Relaxed surfaces of Ga2O3 (R-3m)

Miller indices refer to the conventional cell with roughly a = 2.9 Å, c = 20.0 Å. A slab's termination, or an adsorbate's site, needn't be the most stable one. Unless it was free, the lattice is the bulk crystal's, which may come from another functional.

A (0001) slab (4 Ga and 6 O atoms), relaxed in r2SCAN+rVV10 with the first 4 atoms held:
10
Lattice="2.98 0 0 -1.49 2.5808 0 0 0 25.0466" pbc="T T F"
Ga 0 0 10.478
O 1.49 0.86 11.202
O 0 1.721 13.845
Ga 0 0 14.568
O 0 0 6.968
Ga 1.49 0.86 7.693
O 0 1.721 9.086
O 1.49 0.86 15.961
Ga 0 1.721 17.354
O 0 0 18.079

A (0001) slab (6 Ga and 9 O atoms), relaxed in r2SCAN+rVV10 with the first 5 atoms held:
15
Lattice="2.98 0 0 -1.49 2.5808 0 0 0 31.9213" pbc="T T F"
O 0 1.721 13.845
Ga 0 0 14.568
O 1.49 0.86 15.961
Ga 0 1.721 17.353
O 0 0 18.077
O 0 0 6.968
Ga 1.49 0.86 7.693
O 0 1.721 9.086
Ga 0 0 10.478
O 1.49 0.86 11.202
O 1.49 0.86 20.719
Ga 0 1.721 21.443
O 0 0 22.835
Ga 1.49 0.86 24.228
O 0 1.721 24.953
